Relaxed surfaces of SrF2 (P63/mmc)

Miller indices refer to the conventional cell with roughly a = 4.1 Å, c = 5.6 Å. A slab's termination, or an adsorbate's site, needn't be the most stable one. Unless it was free, the lattice is the bulk crystal's, which may come from another functional.

A (10-10) slab (20 F and 10 Sr atoms), relaxed in r2SCAN with the first 16 atoms held:
30
Lattice="4.1249 0 0 0 5.6934 0 0 0 33.2615" pbc="T T F"
Sr 0 1.423 12.463
F 0 4.27 12.463
F 2.062 1.423 13.654
Sr 2.062 4.27 13.654
F 0 0 14.845
F 0 2.847 14.845
Sr 2.062 1.423 16.035
F 2.062 4.27 16.035
F 0 1.423 17.226
Sr 0 4.27 17.226
F 2.062 0 18.417
F 2.062 2.847 18.417
Sr 0 1.423 19.608
F 0 4.27 19.608
F 2.062 1.423 20.798
Sr 2.062 4.27 20.798
F 0 2.83 8.173
F 2.062 5.004 8.771
Sr 2.062 1.698 8.851
F 0 1.111 10.05
Sr 0 4.421 10.059
F 2.062 2.921 10.97
F 2.062 0.02 11.527
F 0 2.867 21.735
F 0 0.074 22.292
Sr 2.062 1.574 23.202
F 2.062 3.957 23.211
Sr 0 4.545 24.411
F 0 2.157 24.491
F 2.062 5.677 25.089

A (10-10) slab (20 F and 10 Sr atoms), relaxed in r2SCAN with the first 14 atoms held:
30
Lattice="4.1249 0 0 0 5.6934 0 0 0 32.0708" pbc="T T F"
F 0 0 12.463
F 0 2.847 12.463
Sr 2.062 1.423 13.654
F 2.062 4.27 13.654
F 0 1.423 14.845
Sr 0 4.27 14.845
F 2.062 0 16.035
F 2.062 2.847 16.035
Sr 0 1.423 17.226
F 0 4.27 17.226
F 2.062 1.423 18.417
Sr 2.062 4.27 18.417
F 0 0 19.608
F 0 2.847 19.608
F 0 1.423 7.498
Sr 0 4.27 7.886
F 2.062 2.992 8.851
F 2.062 5.548 8.851
Sr 0 1.423 9.882
F 0 4.27 10.134
F 2.062 1.423 11.183
Sr 2.062 4.27 11.316
Sr 2.062 1.423 20.755
F 2.062 4.27 20.888
F 0 1.423 21.937
Sr 0 4.27 22.189
F 2.062 0.145 23.22
F 2.062 2.702 23.22
Sr 0 1.423 24.185
F 0 4.27 24.573

A (10-11) slab (40 F and 20 Sr atoms), relaxed in r2SCAN with the first 26 atoms held:
60
Lattice="7.0306 0 0 -2.4201 7.8869 0 0 0 30.5299" pbc="T T F"
F -0.115 2.122 12.239
F -1.325 6.066 12.239
Sr 4.553 3.555 12.491
Sr 3.343 7.498 12.491
F 4.553 1.397 13.5
F 3.343 5.341 13.5
F 2.19 2.83 13.752
F 0.98 6.773 13.752
F 1.038 0.318 14.004
F -0.172 4.262 14.004
Sr -0.172 2.105 15.013
Sr -1.382 6.048 15.013
F 4.496 3.537 15.265
F 3.286 7.48 15.265
Sr 3.343 1.026 15.517
Sr 2.133 4.969 15.517
F 2.133 2.812 16.526
F 0.923 6.755 16.526
F 0.98 0.301 16.778
F -0.23 4.244 16.778
F 5.648 1.733 17.03
F 4.438 5.677 17.03
Sr 4.438 3.519 18.039
Sr 3.228 7.463 18.039
F 3.286 1.008 18.291
F 2.075 4.952 18.291
F 4.73 1.723 7.92
F 3.272 5.266 8.005
F 4.155 7.715 8.212
Sr 1.877 7.267 8.665
Sr 3.062 3.097 8.843
F 2.114 0.893 8.864
F 0.805 3.927 9.339
Sr -0.388 1.868 9.415
Sr -1.818 6.051 9.501
F 5.137 3.716 10.121
F 0.423 6.486 10.396
F 4.591 0.793 10.67
F 0.31 0.095 10.771
F 3.053 5.75 10.762
F 2.634 2.851 11.167
Sr 1.048 4.571 11.904
Sr 2.304 0.552 11.974
Sr 0.866 2.578 18.556
Sr -0.298 6.446 18.626
F 0.536 0.279 19.363
F 2.861 3.035 19.759
F 4.728 5.267 19.768
F 5.611 2.338 19.86
F 0.327 4.532 20.134
F 2.644 7.302 20.409
Sr 2.568 4.966 21.028
Sr 3.558 1.262 21.115
F -0.055 7.09 21.191
Sr 0.108 0.033 21.687
F 1.057 2.238 21.666
Sr -1.126 3.75 21.865
F 3.626 3.302 22.318
F 4.509 5.751 22.525
F 5.471 1.407 22.61

A (11-24) slab (36 F and 18 Sr atoms), relaxed in r2SCAN with the first 18 atoms held:
54
Lattice="7.1446 0 0 0 10.0237 0 0 0 24.7717" pbc="T T F"
Sr 2.382 0.647 11.214
F 4.763 0.647 11.214
F 3.572 3.153 11.214
F 2.382 5.659 11.214
Sr 4.763 5.659 11.214
F 3.572 8.165 11.214
F 0 1.456 12.386
Sr 1.191 3.962 12.386
F 5.954 3.962 12.386
F 0 6.468 12.386
F 1.191 8.974 12.386
Sr 5.954 8.974 12.386
F 2.382 2.264 13.557
Sr 4.763 2.264 13.557
F 3.572 4.77 13.557
Sr 2.382 7.276 13.557
F 4.763 7.276 13.557
F 3.572 9.782 13.557
F 0.975 2.725 7.337
F 6.17 7.736 7.337
Sr 1 0.358 7.663
Sr 6.144 5.37 7.663
F 4.824 3.427 8.053
F 2.321 8.439 8.053
F 5.877 0.66 8.166
F 1.267 5.672 8.166
Sr 2.583 3.765 8.78
Sr 4.562 8.777 8.78
F 3.035 1.003 8.866
F 4.109 6.015 8.866
F 6.554 4.714 9.885
F 0.591 9.726 9.885
Sr 5.919 2.298 9.972
Sr 1.225 7.31 9.972
F 1.127 2.602 10.264
F 6.018 7.614 10.264
F 6.018 0.309 14.507
F 1.127 5.321 14.507
Sr 1.225 0.613 14.8
Sr 5.919 5.625 14.8
F 6.554 3.209 14.886
F 0.591 8.221 14.886
F 4.109 1.909 15.906
F 3.035 6.92 15.906
Sr 2.583 4.158 15.992
Sr 4.562 9.17 15.992
F 1.267 2.251 16.606
F 5.877 7.263 16.606
F 4.824 4.496 16.719
F 2.321 9.508 16.719
Sr 6.144 2.553 17.108
Sr 1 7.565 17.108
F 6.17 0.187 17.434
F 0.975 5.199 17.434

A (0001) slab (24 F and 12 Sr atoms), relaxed in r2SCAN with the first 22 atoms held:
36
Lattice="4.1249 0 0 0 7.1446 0 0 0 32.4802" pbc="T T F"
Sr 2.062 1.191 11.97
F 0 2.382 11.97
Sr 0 4.763 11.97
F 2.062 5.954 11.97
F 0 0 13.393
F 2.062 3.572 13.393
F 2.062 1.191 14.817
Sr 0 2.382 14.817
F 0 4.763 14.817
Sr 2.062 5.954 14.817
F 0 0 16.24
F 2.062 3.572 16.24
Sr 2.062 1.191 17.663
F 0 2.382 17.663
Sr 0 4.763 17.663
F 2.062 5.954 17.663
F 0 0 19.087
F 2.062 3.572 19.087
F 2.062 1.191 20.51
Sr 0 2.382 20.51
F 0 4.763 20.51
Sr 2.062 5.954 20.51
F 0 0.408 7.776
F 0 4.616 8.207
Sr 2.062 6.111 8.776
Sr 0 2.402 9.02
F 2.062 1.298 9.584
F 2.062 3.866 10.188
F 0 6.648 10.358
F 2.062 4.069 22.123
F 0 6.851 22.292
F 0 2.275 22.896
Sr 2.062 1.171 23.46
Sr 0 4.605 23.705
F 2.062 6.101 24.273
F 2.062 3.165 24.704
